Relaxed structures from a DFT study of the aqueous cleavage of the In-As bond of InCl2(H2O)-AsH2 (a cluster model of InAs) by HCl; 3 further explicit waters, its parts already together

They can include metastable forms and fragments. Learned potentials proposed many of the starting structures.

The reactants' complex (1 As, 3 Cl, 11 H, 1 In and 4 O atoms, singlet), relaxed in B3LYP-D4 in a continuum of water:
20
pbc="F F F"
O -1.618 0.694 0.94
In -1.937 -1.277 -0.091
Cl -0.364 -2.64 1.279
Cl -4.045 -1.75 1.044
As -1.471 -1.051 -2.625
Cl 0.19 2.72 -0.448
O 1.691 0.229 -1.569
O 1.638 1.409 2.011
O 2.061 -0.737 0.726
H -1.285 0.649 1.853
H -1.031 1.347 0.462
H -2.214 -2.351 -2.921
H -2.717 -0.194 -2.824
H 1.219 1.065 -1.324
H 1.033 -0.28 -2.077
H 1.915 -0.406 -0.261
H 2.452 1.867 2.274
H 1.238 1.966 1.299
H 1.326 -1.368 0.935
H 1.919 0.109 1.316

The products' complex (1 As, 3 Cl, 11 H, 1 In and 4 O atoms, singlet), relaxed in B3LYP-D4 in a continuum of water:
20
pbc="F F F"
O 0.171 0.553 -1.662
In -1.555 1.462 -0.619
Cl -2.937 0.282 -2.284
Cl -2.821 0.877 1.367
As -0.741 -2.489 0.227
Cl -1.759 3.765 -1.342
O 0.096 2.091 0.832
O 1.087 -0.138 1.942
O 2.464 0.29 -0.409
H -0.043 -0.316 -2.043
H 1.05 0.444 -1.173
H -0.536 -3.996 0.316
H -2.252 -2.596 0.09
H -0.501 -2.44 -1.275
H 0.863 2.476 0.376
H 0.454 1.307 1.332
H 1.293 -0.267 2.881
H 0.512 -0.888 1.677
H 2.186 0.052 0.503
H 2.968 -0.472 -0.734

An intermediate (1 As, 3 Cl, 11 H, 1 In and 4 O atoms, singlet), relaxed in B3LYP-D4 in a continuum of water:
20
pbc="F F F"
O -0.662 1.037 -2.698
In -0.108 -2.161 0.221
Cl -0.221 -4.583 -0.172
Cl -2.388 -1.457 -0.502
As 0.705 -1.106 2.452
Cl 1.23 -1.444 -1.79
O -0.158 2.221 -0.464
O -1.831 1.229 1.215
O 2.157 1.168 -0.033
H -0.158 0.206 -2.572
H -1.59 0.757 -2.755
H 2.153 -1.493 2.154
H 0.444 -2.395 3.227
H -0.408 1.795 -1.363
H 0.766 1.842 -0.234
H -0.821 1.85 0.229
H -2.136 0.418 0.755
H -1.316 0.895 1.97
H 2.271 0.894 0.892
H 2.073 0.33 -0.532

An intermediate (1 As, 3 Cl, 11 H, 1 In and 4 O atoms, singlet), relaxed in B3LYP-D4 in a continuum of water:
20
pbc="F F F"
O 1.315 1.523 -1.237
In 1.554 0.17 0.66
Cl 2.385 2.206 1.811
Cl 3.776 -0.609 -0.179
As 0.27 -1.676 -0.968
Cl 1.406 -1.315 2.7
O -0.611 0.895 1.083
O -1.394 1.527 -1.492
O -1.773 -1.268 2.256
H 0.354 1.62 -1.453
H 1.643 2.424 -1.082
H 0.644 -3.123 -0.789
H 0.46 -1.529 -2.454
H -1.229 -1.769 -0.888
H -1.149 0.152 1.463
H -1.037 1.123 0.224
H -1.76 0.813 -2.039
H -1.904 2.32 -1.723
H -0.881 -1.576 2.516
H -2.069 -1.91 1.59

A reactant or product on its own (3 Cl, 2 H, 1 In and 1 O atoms, singlet), relaxed in B3LYP-D4 in a continuum of water:
7
pbc="F F F"
O 0.228 0.144 -1.354
In 0.034 -0.047 0.842
Cl 0.355 2.199 1.554
Cl 1.826 -1.531 1.342
Cl -2.142 -0.936 1.215
H 0.026 -0.671 -1.85
H -0.326 0.842 -1.749
